Relaxed point defects in CsMg4Sb3 (P4/mmm)

Each is one defect in a periodic cell, named by the atoms that it adds and removes. Nearby atoms may have rearranged, and its site needn't be the most stable one. Unless it was free, the lattice is the bulk crystal's, which may come from another functional.

One Sb vacancy (Cs6Mg24Sb17, charge -3), relaxed in r2SCAN+rVV10:
47
Lattice="-4.7137 9.4274 0 0 -4.7137 -11.395 -9.4274 -9.4274 0" pbc="T T T"
Cs -9.429 -4.722 -11.38
Cs -4.703 -4.647 -11.371
Cs -14.088 -4.764 -11.33
Sb -11.686 -7.243 -9.139
Sb -7.014 -2.423 -9.063
Sb -7.071 2.307 -9.051
Sb -7.059 -7.081 -9.004
Sb -11.87 -2.406 -8.969
Sb -2.04 -2.698 -8.738
Mg -9.442 -2.397 -7.583
Mg -7.036 -0.059 -7.565
Mg -4.611 2.247 -7.575
Mg -7.134 -9.471 -7.478
Mg -4.667 -7.076 -7.492
Mg -9.427 -7.05 -7.471
Mg -4.58 -2.531 -7.534
Mg -2.198 -0.176 -7.542
Mg -11.945 -4.903 -7.434
Mg -7.055 -4.724 -7.403
Mg -6.62 4.364 -6.958
Mg -13.92 -2.748 -6.827
Sb -4.686 -0.134 -5.797
Sb -4.682 -4.773 -5.657
Sb -9.454 -4.663 -5.742
Sb -9.424 -0.005 -5.701
Sb -9.451 -9.303 -5.606
Mg -4.929 2.744 -4.578
Mg -12.229 -4.37 -4.443
Mg -7.081 -4.714 -3.996
Mg -6.906 4.894 -3.966
Mg -9.555 -6.907 -3.865
Mg -9.469 -2.36 -3.908
Mg -4.708 -2.387 -3.93
Mg -7 0.035 -3.924
Mg -2.512 0.167 -3.859
Mg -11.814 0.052 -3.839
Mg -9.408 2.387 -3.817
Mg -4.814 7.171 -3.827
Sb -2.667 2.69 -2.667
Sb -7.075 -2.357 -2.401
Sb -11.781 -2.315 -2.351
Sb -6.98 2.398 -2.433
Sb -7.121 -7.013 -2.333
Sb -2.449 -2.193 -2.258
Cs -4.761 4.757 -0.073
Cs -9.429 -4.789 -0.03
Cs -9.419 4.712 -0.021

One Sb vacancy (Cs6Mg24Sb17, charge -1), relaxed in r2SCAN+rVV10:
47
Lattice="-4.7137 9.4274 0 0 -4.7137 -11.395 -9.4274 -9.4274 0" pbc="T T T"
Cs -9.326 -4.785 -11.389
Cs -4.713 -4.739 -11.383
Cs -4.711 0.038 -11.38
Sb -6.979 -2.384 -9.069
Sb -2.487 -2.279 -9.068
Sb -7.1 -7.292 -9.002
Sb -11.785 -6.828 -9.007
Sb -7.091 2.38 -9.014
Mg -9.473 -11.754 -7.701
Mg -7.102 -9.926 -7.657
Mg -11.776 -4.176 -7.718
Mg -9.399 -2.406 -7.683
Mg -4.748 -7.152 -7.483
Mg -7.074 -4.793 -7.541
Mg -2.373 -4.663 -7.503
Mg -7.067 -0.017 -7.504
Mg -2.364 0.101 -7.53
Mg -4.703 2.46 -7.495
Mg -9.438 -7.061 -7.443
Mg -4.728 -2.344 -7.441
Sb -9.43 -9.424 -5.672
Sb -9.393 -4.731 -5.667
Sb -4.727 -4.745 -5.684
Sb -9.443 -0.034 -5.689
Sb -4.705 0.029 -5.689
Sb -4.714 4.745 -5.695
Mg -11.779 -4.731 -3.922
Mg -9.397 -2.376 -3.895
Mg -4.701 -2.366 -3.883
Mg -11.782 0.004 -3.866
Mg -7.085 -0.005 -3.879
Mg -2.329 0.006 -3.863
Mg -4.718 2.384 -3.87
Mg -7.039 4.692 -3.878
Mg -4.72 7.069 -3.902
Mg -9.41 -7.075 -3.821
Mg -7.085 -4.746 -3.835
Mg -9.416 2.32 -3.837
Sb -11.772 -2.376 -2.361
Sb -7.032 -2.37 -2.334
Sb -2.35 -2.376 -2.337
Sb -7.054 2.335 -2.314
Sb -2.374 2.358 -2.32
Sb -7.037 -7.092 -2.236
Cs -9.533 -4.654 -0.019
Cs -0.072 -0.021 -0.021
Cs -9.332 4.749 -0.017

One Sb vacancy (Cs6Mg24Sb17, charge -2, atomic moments summing to 0.2 μB), relaxed in r2SCAN+rVV10:
47
Lattice="-4.7137 9.4274 0 0 -4.7137 -11.395 -9.4274 -9.4274 0" pbc="T T T"
Cs -9.42 -4.712 -11.385
Cs -4.69 -4.662 -11.394
Cs -14.092 -4.749 -11.336
Sb -11.724 -7.178 -9.071
Sb -7.015 -2.405 -9.079
Sb -7.066 -7.082 -9.027
Sb -11.829 -2.382 -9.004
Sb -7.075 2.342 -9.049
Sb -2.059 -2.662 -8.74
Mg -9.421 -2.383 -7.576
Mg -7.05 -0.048 -7.572
Mg -4.66 2.249 -7.565
Mg -7.111 -9.458 -7.49
Mg -9.409 -7.057 -7.464
Mg -4.689 -7.075 -7.499
Mg -11.85 -4.81 -7.452
Mg -7.057 -4.722 -7.454
Mg -4.6 -2.51 -7.546
Mg -2.219 -0.151 -7.515
Mg -6.706 4.402 -6.981
Mg -13.887 -2.683 -6.926
Sb -4.708 -0.103 -5.79
Sb -4.727 -4.766 -5.664
Sb -9.409 -4.672 -5.737
Sb -9.425 -0.005 -5.7
Sb -9.428 -9.333 -5.612
Mg -4.963 2.677 -4.478
Mg -12.142 -4.41 -4.419
Mg -9.535 -6.928 -3.854
Mg -7.078 -4.716 -3.947
Mg -9.447 -2.362 -3.902
Mg -4.726 -2.38 -3.938
Mg -7.024 0.022 -3.91
Mg -2.49 0.141 -3.888
Mg -7 4.802 -3.948
Mg -11.8 0.041 -3.83
Mg -9.428 2.373 -3.824
Mg -4.763 7.17 -3.836
Sb -2.65 2.651 -2.665
Sb -7.068 -2.358 -2.377
Sb -11.774 -2.349 -2.353
Sb -7.018 2.374 -2.397
Sb -7.121 -7.028 -2.319
Sb -2.413 -2.256 -2.328
Cs -4.757 4.742 -0.065
Cs -9.443 -4.774 -0.007
Cs -4.715 -4.723 -0.017

One interstitial Sb atom (Cs6Mg24Sb19, charge +1), loosely relaxed in r2SCAN+rVV10:
49
Lattice="-4.7137 9.4274 0 0 -4.7137 -11.395 -9.4274 -9.4274 0" pbc="T T T"
Cs -9.452 -9.497 -11.389
Cs -0.832 -4.965 -11.391
Cs -4.707 -4.75 -11.391
Cs -9.378 -0.066 -11.394
Cs -4.728 0.007 -11.391
Sb -11.797 -6.993 -9.142
Sb -2.398 -2.321 -9.055
Sb -7.026 -7.101 -9.002
Sb -7.045 -2.329 -9.029
Sb -7.138 2.297 -8.981
Sb -11.783 -2.229 -8.891
Mg -9.45 -7.035 -7.572
Mg -2.377 0.068 -7.574
Mg -4.711 2.379 -7.566
Mg -9.526 -11.749 -7.494
Mg -11.792 -4.722 -7.526
Mg -7.047 -4.717 -7.527
Mg -2.376 -4.715 -7.536
Mg -9.345 -2.352 -7.474
Mg -4.706 -2.343 -7.497
Mg -7.076 -9.305 -7.377
Mg -4.716 -7.105 -7.437
Mg -7.065 -0.017 -7.446
Sb -9.448 -9.401 -5.689
Sb -9.44 -4.705 -5.696
Sb -4.706 -4.749 -5.714
Sb -4.684 0.013 -5.718
Sb -4.698 4.743 -5.735
Sb -9.435 -0.035 -5.628
Mg -7.059 -4.607 -4.006
Mg -4.684 -2.378 -3.964
Mg -9.52 -7.055 -3.903
Mg -11.803 -4.666 -3.852
Mg -7.008 -0.012 -3.878
Mg -2.377 -0.008 -3.865
Mg -9.315 2.344 -3.864
Mg -4.681 2.373 -3.947
Mg -7.04 4.683 -3.935
Mg -4.703 7.075 -3.854
Mg -9.436 -2.354 -3.791
Mg -11.798 -0.045 -3.837
Sb -7.062 -6.976 -2.486
Sb -6.987 -2.401 -2.388
Sb -2.389 -2.429 -2.415
Sb -6.982 2.356 -2.359
Sb -11.792 -2.341 -2.252
Sb -2.387 2.373 -2.345
Cs -8.599 -0.213 -0.017
Sb -11.795 1.184 -0.004

One interstitial Sb atom (Cs6Mg24Sb19, charge +3), relaxed in r2SCAN+rVV10:
49
Lattice="-4.7137 9.4274 0 0 -4.7137 -11.395 -9.4274 -9.4274 0" pbc="T T T"
Cs -0.052 -4.752 -11.378
Cs -9.384 0.025 -11.378
Sb -11.797 -7.145 -9.152
Sb -7.084 -6.969 -9.127
Sb -2.441 -2.354 -9.13
Sb -7.021 -2.322 -9.129
Sb -11.818 -2.324 -9.017
Sb -7.09 2.369 -9.048
Mg -11.806 -4.846 -7.668
Mg -9.309 -2.343 -7.657
Mg -9.585 -11.779 -7.635
Mg -7.071 -9.265 -7.638
Mg -9.439 -7.064 -7.618
Mg -7.043 -4.659 -7.551
Mg -2.401 -4.696 -7.563
Mg -7.049 0.002 -7.552
Mg -2.401 -0.033 -7.557
Mg -4.715 2.316 -7.565
Mg -4.734 -7.022 -7.55
Mg -4.724 -2.351 -7.497
Sb -9.382 -9.429 -5.688
Sb -9.472 -4.716 -5.711
Sb -4.727 -4.716 -5.694
Sb -11.785 -2.35 -5.699
Sb -9.474 -0.011 -5.688
Sb -4.703 -0.003 -5.701
Sb -4.671 4.721 -5.709
Mg -4.704 -2.368 -3.899
Mg -9.416 -7.08 -3.78
Mg -11.785 -4.877 -3.766
Mg -7.029 -4.686 -3.841
Mg -9.274 -2.371 -3.761
Mg -2.384 -0.059 -3.845
Mg -7.029 -0.024 -3.834
Mg -4.697 2.304 -3.849
Mg -9.43 2.394 -3.83
Mg -7.095 4.706 -3.846
Mg -11.764 0.131 -3.722
Mg -4.833 7.045 -3.743
Sb -11.754 -2.392 -2.379
Sb -7.055 2.339 -2.35
Sb -6.989 -2.367 -2.269
Sb -2.407 -2.397 -2.27
Sb -2.346 2.253 -2.274
Sb -7.06 -6.996 -2.24
Cs -9.429 -4.715 -0.001
Cs -9.38 0.035 -0.019
Cs -4.713 0 -0.002
Cs -4.758 4.684 -0.019

One interstitial Sb atom (Cs6Mg24Sb19, charge -1), loosely relaxed in r2SCAN+rVV10:
49
Lattice="-4.7137 9.4274 0 0 -4.7137 -11.395 -9.4274 -9.4274 0" pbc="T T T"
Cs -4.759 -4.672 -11.378
Cs -4.75 0.029 -11.37
Sb -7.127 -10.298 -9.443
Sb -11.84 -3.683 -9.369
Sb -2.381 -2.353 -9.091
Sb -7.15 -2.233 -9.083
Sb -11.854 -7.196 -8.952
Sb -7.105 -6.77 -8.971
Sb -7.115 2.421 -9.031
Mg -9.778 -2.218 -7.953
Mg -9.171 -11.698 -7.922
Mg -4.756 -2.317 -7.563
Mg -9.467 -7.028 -7.523
Mg -4.73 -6.923 -7.504
Mg -2.321 -4.637 -7.515
Mg -2.337 -0.094 -7.474
Mg -7.168 0.048 -7.521
Mg -4.784 2.332 -7.479
Mg -7.206 -4.487 -7.435
Mg -7.076 -8.975 -7.151
Mg -11.822 -5.034 -7.079
Sb -9.453 -9.436 -5.656
Sb -4.733 -4.657 -5.675
Sb -9.429 0.007 -5.655
Sb -4.766 -0.006 -5.684
Sb -9.443 -4.7 -5.569
Sb -4.791 4.731 -5.629
Mg -9.464 -2.343 -3.87
Mg -4.748 -2.34 -3.894
Mg -7.085 -0.004 -3.862
Mg -2.391 0.034 -3.905
Mg -9.455 2.363 -3.87
Mg -4.75 2.374 -3.893
Mg -7.103 4.717 -3.867
Mg -4.728 7.098 -3.918
Mg -9.428 -7.058 -3.823
Mg -11.833 -4.687 -3.795
Mg -7.082 -4.737 -3.827
Mg -11.81 0.039 -3.812
Sb -2.371 -2.328 -2.395
Sb -7.056 -7.064 -2.266
Sb -7.079 -2.368 -2.333
Sb -11.836 -2.309 -2.32
Sb -2.41 2.349 -2.333
Sb -7.074 2.354 -2.342
Cs -9.772 -4.55 -0.213
Cs -4.489 -4.535 -0.21
Cs -0.261 -0.069 -0.172
Cs -9.226 0.001 -0.17

One interstitial Sb atom (Cs6Mg24Sb19, charge -3), relaxed in r2SCAN+rVV10:
49
Lattice="-4.7137 9.4274 0 0 -4.7137 -11.395 -9.4274 -9.4274 0" pbc="T T T"
Cs -4.721 -9.414 -11.386
Cs -9.431 -9.577 -11.313
Cs -9.512 -4.717 -11.309
Cs -4.539 -4.698 -11.297
Cs -4.723 0.099 -11.342
Sb -4.847 4.878 -9.321
Sb -11.667 -7.166 -9.057
Sb -7.094 -7.016 -9.002
Sb -7.05 -2.403 -8.985
Sb -11.565 -2.05 -9.01
Sb -2.583 -2.08 -8.997
Sb -7.308 2.127 -9.031
Mg -11.938 -4.62 -7.792
Mg -4.785 2.518 -7.761
Mg -9.426 -11.727 -7.704
Mg -2.359 -4.706 -7.722
Mg -9.435 -7.129 -7.474
Mg -7.061 -4.717 -7.453
Mg -7.017 -9.328 -7.399
Mg -4.766 -7.125 -7.422
Mg -9.372 -2.294 -7.427
Mg -4.749 -2.254 -7.39
Mg -7.102 -0.053 -7.436
Mg -2.422 0.093 -7.406
Sb -9.438 -4.727 -5.709
Sb -4.666 -4.737 -5.671
Sb -9.4 -9.463 -5.595
Sb -4.786 0.057 -5.576
Sb -4.766 4.653 -5.565
Sb -9.368 -0.006 -5.528
Mg -9.391 -7.053 -3.921
Mg -11.801 -4.801 -3.944
Mg -7.038 -4.731 -3.906
Mg -9.361 -2.446 -3.862
Mg -4.735 -2.372 -3.888
Mg -11.71 -0.074 -3.855
Mg -2.405 -0.021 -3.888
Mg -4.697 6.948 -3.902
Mg -9.354 2.365 -3.817
Mg -4.735 2.384 -3.759
Mg -7.045 4.657 -3.815
Mg -7.04 0.003 -3.686
Sb -7.02 -7.07 -2.361
Sb -11.686 -2.507 -2.373
Sb -2.395 -2.399 -2.357
Sb -7.043 -2.432 -2.263
Sb -2.306 2.327 -2.326
Sb -7.072 2.353 -2.163
Cs -9.295 -9.576 -1.107

One interstitial Sb atom (Cs6Mg24Sb19, charge +2, atomic moments summing to 0.4 μB), relaxed in r2SCAN+rVV10:
49
Lattice="-4.7137 9.4274 0 0 -4.7137 -11.395 -9.4274 -9.4274 0" pbc="T T T"
Cs -0.045 -4.741 -11.384
Cs -9.391 0.026 -11.38
Sb -11.806 -7.115 -9.177
Sb -7.076 -6.996 -9.145
Sb -7.057 -2.335 -9.072
Sb -2.414 -2.341 -9.082
Sb -7.095 2.371 -9.072
Sb -11.82 -2.326 -8.992
Mg -7.105 -9.266 -7.595
Mg -9.442 -7.065 -7.619
Mg -4.733 -7.024 -7.559
Mg -11.773 -4.845 -7.628
Mg -2.381 -4.706 -7.556
Mg -4.72 2.32 -7.585
Mg -9.564 -11.743 -7.532
Mg -7.04 -4.702 -7.534
Mg -9.338 -2.375 -7.54
Mg -4.727 -2.35 -7.489
Mg -7.073 0.015 -7.543
Mg -2.405 0.013 -7.546
Sb -9.483 -9.314 -5.7
Sb -9.374 -4.83 -5.699
Sb -4.699 -4.727 -5.692
Sb -11.786 -2.359 -5.699
Sb -4.732 0.008 -5.704
Sb -9.468 0.051 -5.687
Sb -4.674 4.659 -5.712
Mg -7.025 -4.73 -3.851
Mg -9.292 -2.402 -3.867
Mg -4.702 -2.368 -3.907
Mg -2.389 -0.016 -3.862
Mg -7.07 4.695 -3.854
Mg -4.807 7.084 -3.857
Mg -9.415 -7.08 -3.78
Mg -11.751 -4.879 -3.805
Mg -7.049 -0.011 -3.84
Mg -11.798 0.128 -3.77
Mg -4.697 2.306 -3.837
Mg -9.422 2.389 -3.811
Sb -11.75 -2.393 -2.407
Sb -7.015 -2.376 -2.316
Sb -2.373 -2.384 -2.323
Sb -7.048 2.341 -2.323
Sb -2.354 2.278 -2.254
Sb -7.051 -7.029 -2.222
Cs -9.429 -4.714 0
Cs -9.386 0.023 -0.013
Cs -4.714 -0.001 -0.001
Cs -4.751 4.684 -0.017

One interstitial Sb atom (Cs6Mg24Sb19, charge -2, atomic moments summing to 0.3 μB), relaxed in r2SCAN+rVV10:
49
Lattice="-4.7137 9.4274 0 0 -4.7137 -11.395 -9.4274 -9.4274 0" pbc="T T T"
Cs -4.724 0.068 -11.358
Cs -9.415 -9.553 -11.33
Cs -9.487 -4.713 -11.328
Cs -4.547 -4.719 -11.306
Sb -4.942 4.951 -9.296
Sb -11.799 -7.07 -9.064
Sb -7.128 -7.034 -9.012
Sb -7.013 -2.411 -8.998
Sb -2.453 -2.174 -9.012
Sb -11.559 -2.065 -9.018
Sb -7.318 2.118 -9.031
Mg -11.953 -4.568 -7.709
Mg -4.849 2.504 -7.673
Mg -9.352 -11.702 -7.59
Mg -2.392 -4.789 -7.595
Mg -9.482 -7.068 -7.502
Mg -7.063 -4.728 -7.465
Mg -7.025 -9.332 -7.403
Mg -4.789 -7.147 -7.437
Mg -9.35 -2.295 -7.445
Mg -4.707 -2.312 -7.413
Mg -7.101 -0.074 -7.443
Mg -2.405 0.094 -7.439
Sb -9.442 -4.715 -5.714
Sb -4.674 -4.747 -5.67
Sb -9.411 -9.435 -5.614
Sb -4.762 0.042 -5.621
Sb -4.753 4.66 -5.554
Sb -9.372 -0.01 -5.547
Mg -9.39 -7.04 -3.921
Mg -11.794 -4.796 -3.927
Mg -7.042 -4.724 -3.914
Mg -9.366 -2.43 -3.863
Mg -4.724 -2.376 -3.895
Mg -11.709 -0.066 -3.863
Mg -2.401 -0.02 -3.897
Mg -4.701 6.96 -3.891
Mg -9.343 2.349 -3.82
Mg -4.717 2.379 -3.769
Mg -7.043 4.658 -3.807
Mg -7.036 -0.004 -3.726
Sb -7.011 -7.062 -2.376
Sb -11.695 -2.495 -2.375
Sb -2.388 -2.393 -2.358
Sb -7.034 -2.424 -2.283
Sb -2.302 2.323 -2.328
Sb -7.051 2.334 -2.187
Cs -9.295 -9.555 -1.09
Cs -4.716 -4.707 -0.006

One interstitial Cs atom (Cs7Mg24Sb18, charge +1), loosely relaxed in r2SCAN+rVV10:
49
Lattice="-4.7137 9.4274 0 0 -4.7137 -11.395 -9.4274 -9.4274 0" pbc="T T T"
Cs -9.423 -9.425 -11.361
Cs -8.451 -4.728 -11.373
Cs -4.716 -4.714 -11.362
Cs -0.983 -4.698 -11.384
Cs -9.439 -0.012 -11.365
Cs -4.699 0.012 -11.371
Cs -11.79 -4.713 -11.342
Sb -7.054 -7.103 -8.965
Sb -7.047 -2.313 -8.994
Sb -2.394 -2.296 -8.993
Sb -7.121 2.332 -8.996
Sb -11.792 -7.132 -8.895
Sb -11.792 -2.251 -8.916
Mg -9.457 -11.762 -7.472
Mg -11.788 -4.691 -7.455
Mg -7.054 -4.708 -7.496
Mg -2.378 -4.7 -7.511
Mg -9.404 -2.344 -7.471
Mg -4.718 -2.34 -7.463
Mg -7.074 0.004 -7.454
Mg -4.758 2.361 -7.474
Mg -7.061 -9.393 -7.362
Mg -9.41 -7.076 -7.446
Mg -4.715 -7.085 -7.438
Mg -2.368 -0.021 -7.376
Sb -9.416 -4.703 -5.698
Sb -4.693 -4.712 -5.7
Sb -4.736 -0.004 -5.656
Sb -4.743 4.728 -5.705
Sb -9.434 -9.437 -5.627
Sb -9.39 -0.008 -5.634
Mg -11.791 -4.737 -3.968
Mg -7.049 -4.701 -3.962
Mg -9.439 -7.065 -3.874
Mg -9.391 -2.377 -3.862
Mg -4.705 -2.378 -3.903
Mg -11.77 -0.02 -3.872
Mg -2.382 -0.006 -3.85
Mg -9.376 2.357 -3.873
Mg -4.712 2.375 -3.922
Mg -7.066 4.713 -3.903
Mg -4.732 7.06 -3.854
Mg -7.037 -0.012 -3.836
Sb -7.048 -7.007 -2.432
Sb -11.768 -2.453 -2.408
Sb -7.017 -2.423 -2.361
Sb -2.389 -2.407 -2.351
Sb -7.012 2.39 -2.356
Sb -2.382 2.392 -2.386

Sb in place of one Cs atom (Cs5Mg24Sb19, charge +2), loosely relaxed in r2SCAN+rVV10:
48
Lattice="-4.7137 9.4274 0 0 -4.7137 -11.395 -9.4274 -9.4274 0" pbc="T T T"
Sb -0.476 -4.492 -9.885
Sb -7.08 -7.072 -9.191
Sb -7.097 -2.288 -9.197
Sb -11.799 -7.069 -9.125
Sb -11.945 -2.458 -9.121
Sb -2.286 -2.388 -9.06
Sb -6.965 2.547 -9.13
Mg -7.109 -4.698 -7.651
Mg -7.122 -9.412 -7.606
Mg -9.401 -7.043 -7.574
Mg -4.749 -7.012 -7.619
Mg -9.447 -2.39 -7.605
Mg -4.79 -2.417 -7.575
Mg -7.013 0.004 -7.573
Mg -11.783 -4.765 -7.473
Mg -2.258 0.076 -7.477
Mg -4.631 2.378 -7.448
Mg -9.373 -11.784 -7.297
Mg -2.343 -4.704 -7.266
Sb -9.419 0.011 -5.877
Sb -9.402 -4.725 -5.784
Sb -4.759 -4.715 -5.773
Sb -4.654 -0.044 -5.793
Sb -9.398 -9.408 -5.685
Sb -4.691 4.708 -5.6
Mg -9.401 -2.366 -3.992
Mg -7.067 -0.043 -3.995
Mg -9.427 2.325 -3.98
Mg -9.402 -7.074 -3.851
Mg -11.724 -4.724 -3.857
Mg -7.085 -4.735 -3.915
Mg -4.684 -2.383 -3.909
Mg -11.741 -0.008 -3.883
Mg -2.317 -0.017 -3.828
Mg -4.676 2.335 -3.843
Mg -7.072 4.693 -3.834
Mg -4.674 7.078 -3.747
Sb -7.011 -7.078 -2.382
Sb -11.676 -2.358 -2.371
Sb -7.057 -2.368 -2.437
Sb -7.089 2.273 -2.428
Sb -2.375 -2.389 -2.321
Sb -2.319 2.339 -2.335
Cs -9.382 -4.78 -0.111
Cs -4.752 -4.738 -0.128
Cs -9.519 -0.018 -0.102
Cs -4.712 0.024 -0.124
Cs -4.681 4.834 -0.115

Sb in place of one Cs atom (Cs5Mg24Sb19, charge -2), loosely relaxed in r2SCAN+rVV10:
48
Lattice="-4.7137 9.4274 0 0 -4.7137 -11.395 -9.4274 -9.4274 0" pbc="T T T"
Cs -9.395 -9.662 -11.379
Cs -9.526 -4.759 -11.373
Cs -4.4 -4.728 -11.391
Cs -9.411 -0.009 -11.37
Cs -4.738 0.188 -11.325
Sb -7.089 -7.118 -9.067
Sb -7.048 -2.298 -9.082
Sb -11.759 -7.101 -9.005
Sb -11.766 -2.344 -9.027
Sb -2.317 -2.3 -9.033
Sb -7.057 2.319 -9.002
Mg -11.763 -4.721 -7.554
Mg -7.042 -4.709 -7.635
Mg -2.312 -4.7 -7.585
Mg -4.677 -2.328 -7.553
Mg -9.396 -11.765 -7.482
Mg -9.407 -7.106 -7.455
Mg -4.723 -7.111 -7.528
Mg -9.4 -2.332 -7.515
Mg -4.686 2.335 -7.488
Mg -7.071 -9.447 -7.445
Mg -7.077 -0.008 -7.414
Mg -2.307 -0.004 -7.422
Sb -4.696 -4.72 -5.832
Sb -9.361 -4.701 -5.744
Sb -9.449 -0.018 -5.652
Sb -4.684 4.701 -5.673
Sb -9.395 -9.431 -5.617
Sb -4.656 -0.043 -5.635
Mg -7.01 -4.687 -3.975
Mg -11.679 -4.614 -4.025
Mg -9.376 2.348 -3.954
Mg -4.717 -2.454 -3.92
Mg -9.435 -2.332 -3.855
Mg -7.06 -0.063 -3.865
Mg -4.748 2.278 -3.925
Mg -7.111 4.578 -3.945
Mg -9.377 -7.077 -3.654
Mg -4.754 7.073 -3.716
Mg -2.245 -0.082 -3.621
Mg -12.098 0.059 -3.42
Sb -2.471 -2.636 -2.356
Sb -6.857 -6.87 -2.34
Sb -11.754 -2.444 -2.266
Sb -7.06 -2.404 -2.342
Sb -7.042 2.262 -2.336
Sb -2.469 2.605 -2.315
Sb -0.674 0.608 -1.337

Sb in place of one Cs atom (Cs5Mg24Sb19, charge -4), relaxed in r2SCAN+rVV10:
48
Lattice="-4.7137 9.4274 0 0 -4.7137 -11.395 -9.4274 -9.4274 0" pbc="T T T"
Cs -9.69 -4.78 -11.392
Sb -4.669 4.733 -10.399
Sb -2.675 -2.027 -9.053
Sb -11.472 -7.368 -8.996
Sb -7.085 -2.358 -8.967
Sb -11.509 -2.02 -9.039
Sb -7.365 2.063 -9.041
Sb -7.085 -7.058 -8.947
Mg -2.054 -4.692 -8.459
Mg -12.062 -4.695 -8.381
Mg -4.699 2.678 -8.407
Mg -9.446 -12.048 -8.345
Mg -7.074 -4.708 -7.456
Mg -7.054 -9.372 -7.305
Mg -9.369 -7.077 -7.307
Mg -4.76 -7.083 -7.346
Mg -4.768 -2.352 -7.349
Mg -9.39 -2.327 -7.35
Mg -7.076 -0.042 -7.334
Mg -2.357 -0.007 -7.223
Sb -4.768 4.767 -5.933
Sb -9.381 -4.695 -5.645
Sb -4.741 -4.726 -5.645
Sb -9.38 -9.418 -5.531
Sb -4.763 -0.05 -5.539
Sb -9.409 -0.006 -5.461
Mg -11.846 -4.723 -4.132
Mg -4.732 2.451 -4.071
Mg -7.022 4.74 -4.055
Mg -4.696 6.995 -3.958
Mg -7.048 -4.729 -3.87
Mg -9.415 -7.074 -3.789
Mg -9.408 -2.433 -3.776
Mg -4.716 -2.395 -3.813
Mg -2.344 -0.004 -3.755
Mg -9.392 2.398 -3.776
Mg -11.812 -0.053 -3.674
Mg -7.032 0.01 -3.68
Sb -2.32 -2.425 -2.352
Sb -2.438 2.443 -2.421
Sb -7.034 -7.056 -2.264
Sb -11.782 -2.519 -2.348
Sb -6.983 2.459 -2.314
Sb -7.06 -2.406 -2.209
Cs -4.704 -4.705 -0.053
Cs -9.454 -4.986 -0.026
Cs -4.485 0.06 -0.039
Cs -4.722 4.992 -0.04

Sb in place of one Cs atom (Cs5Mg24Sb19, charge +1, atomic moments summing to 0.4 μB), relaxed in r2SCAN+rVV10:
48
Lattice="-4.7137 9.4274 0 0 -4.7137 -11.395 -9.4274 -9.4274 0" pbc="T T T"
Sb -5.018 4.834 -9.744
Sb -7.091 -7.056 -9.179
Sb -7.082 -2.314 -9.177
Sb -11.828 -7.074 -9.115
Sb -11.895 -2.386 -9.121
Sb -2.282 -2.382 -9.088
Sb -7.01 2.47 -9.118
Mg -7.11 -9.392 -7.593
Mg -9.419 -7.032 -7.581
Mg -4.756 -7.011 -7.606
Mg -7.1 -4.699 -7.626
Mg -9.443 -2.38 -7.607
Mg -4.755 -2.417 -7.58
Mg -7.015 -0.008 -7.573
Mg -11.822 -4.731 -7.513
Mg -2.289 0.042 -7.489
Mg -4.679 2.375 -7.454
Mg -9.392 -11.774 -7.357
Mg -2.349 -4.709 -7.335
Sb -9.421 -4.719 -5.779
Sb -4.743 -4.714 -5.762
Sb -9.416 0.012 -5.848
Sb -4.663 -0.047 -5.78
Sb -9.406 -9.398 -5.704
Sb -4.704 4.719 -5.621
Mg -9.404 -2.366 -3.982
Mg -7.066 -0.039 -3.978
Mg -9.416 2.334 -3.966
Mg -9.399 -7.075 -3.863
Mg -11.738 -4.724 -3.873
Mg -7.071 -4.727 -3.924
Mg -4.697 -2.379 -3.909
Mg -11.748 0.001 -3.891
Mg -4.675 2.332 -3.865
Mg -2.322 -0.015 -3.846
Mg -7.078 4.697 -3.847
Mg -4.688 7.087 -3.776
Sb -7.014 -7.071 -2.392
Sb -11.698 -2.358 -2.38
Sb -7.066 -2.368 -2.419
Sb -7.068 2.284 -2.416
Sb -2.373 -2.38 -2.339
Sb -2.32 2.341 -2.35
Cs -9.398 -4.803 -0.102
Cs -4.734 -4.731 -0.107
Cs -9.528 -0.018 -0.09
Cs -4.664 0.023 -0.103
Cs -4.696 4.828 -0.103

Sb in place of one Cs atom (Cs5Mg24Sb19, charge -1, atomic moments summing to 0.4 μB), relaxed in r2SCAN+rVV10:
48
Lattice="-4.7137 9.4274 0 0 -4.7137 -11.395 -9.4274 -9.4274 0" pbc="T T T"
Cs -9.539 -4.748 -11.359
Cs -4.513 -4.723 -11.353
Cs -9.417 -0.003 -11.355
Cs -9.398 -9.593 -11.345
Cs -4.736 0.164 -11.318
Sb -7.063 -7.073 -9.051
Sb -11.778 -7.081 -9.018
Sb -11.755 -2.353 -9.038
Sb -7.066 -2.312 -9.038
Sb -2.345 -2.343 -9.04
Sb -7.087 2.33 -8.992
Mg -7.044 -4.701 -7.558
Mg -9.401 -11.793 -7.535
Mg -7.056 -9.437 -7.5
Mg -9.413 -7.094 -7.505
Mg -4.724 -7.089 -7.473
Mg -11.77 -4.717 -7.537
Mg -2.332 -4.714 -7.54
Mg -9.417 -2.335 -7.484
Mg -4.692 -2.34 -7.522
Mg -2.329 -0.008 -7.486
Mg -4.705 2.351 -7.503
Mg -7.097 0 -7.423
Sb -9.389 -9.453 -5.711
Sb -9.38 -4.711 -5.707
Sb -4.695 -4.708 -5.731
Sb -4.687 -0.026 -5.654
Sb -9.471 -0.008 -5.616
Sb -4.68 4.699 -5.647
Mg -11.701 -4.667 -3.968
Mg -7.032 -4.683 -3.902
Mg -4.723 -2.394 -3.873
Mg -4.731 2.284 -3.903
Mg -9.395 2.365 -3.881
Mg -7.075 4.663 -3.886
Mg -9.369 -7.118 -3.849
Mg -9.428 -2.345 -3.833
Mg -7.075 -0.026 -3.84
Mg -2.273 -0.048 -3.84
Mg -4.725 7.131 -3.745
Mg -11.96 0.004 -3.626
Sb -6.971 -6.957 -2.318
Sb -11.759 -2.455 -2.26
Sb -2.426 -2.469 -2.311
Sb -7.06 -2.372 -2.303
Sb -7.03 2.322 -2.304
Sb -2.368 2.443 -2.293
Sb -9.895 -9.058 -1.477
